Relaxed crystal structures

TiNbMn2Si2 (Pmn21), relaxed in r2SCAN:
{"group": "Pmn2_1", "cell": {"a": 3.52, "b": 6.348, "c": 7.545}, "sites": [["Nb", "2a", 0, 0.787, 0.1734], ["Ti", "2a", 0, 0.2871, 0.3235], ["Mn", "2a", 0, 0.8859, 0.5635], ["Mn", "2a", 0, 0.3887, 0.9338], ["Si", "2a", 0, 0.0083, 0.8704], ["Si", "2a", 0, 0.5117, 0.6267]]}

HfZr3Mn4Si4 (Pm), relaxed in r2SCAN:
{"group": "Pm", "cell": {"a": 6.532, "b": 3.847, "c": 7.682, "beta": 90.06}, "sites": [["Hf", "1a", 0.0228, 0, 0.1773], ["Zr", "1a", 0.5224, 0, 0.3225], ["Zr", "1b", 0.9765, 0.5, 0.8238], ["Zr", "1b", 0.4758, 0.5, 0.6775], ["Mn", "1a", 0.1448, 0, 0.5608], ["Mn", "1a", 0.6461, 0, 0.9399], ["Mn", "1b", 0.8539, 0.5, 0.4387], ["Mn", "1b", 0.3532, 0.5, 0.062], ["Si", "1a", 0.2704, 0, 0.8758], ["Si", "1a", 0.7703, 0, 0.6265], ["Si", "1b", 0.73, 0.5, 0.1271], ["Si", "1b", 0.2268, 0.5, 0.3727]]}

ZrMnSi (P4/nmm), relaxed in r2SCAN:
{"group": "P4/nmm", "origin": 2, "cell": {"a": 3.772, "c": 6.852}, "sites": [["Zr", "2c", 0.25, 0.25, 0.6528], ["Mn", "2a", 0.75, 0.25, 0], ["Si", "2c", 0.25, 0.25, 0.2403]]}
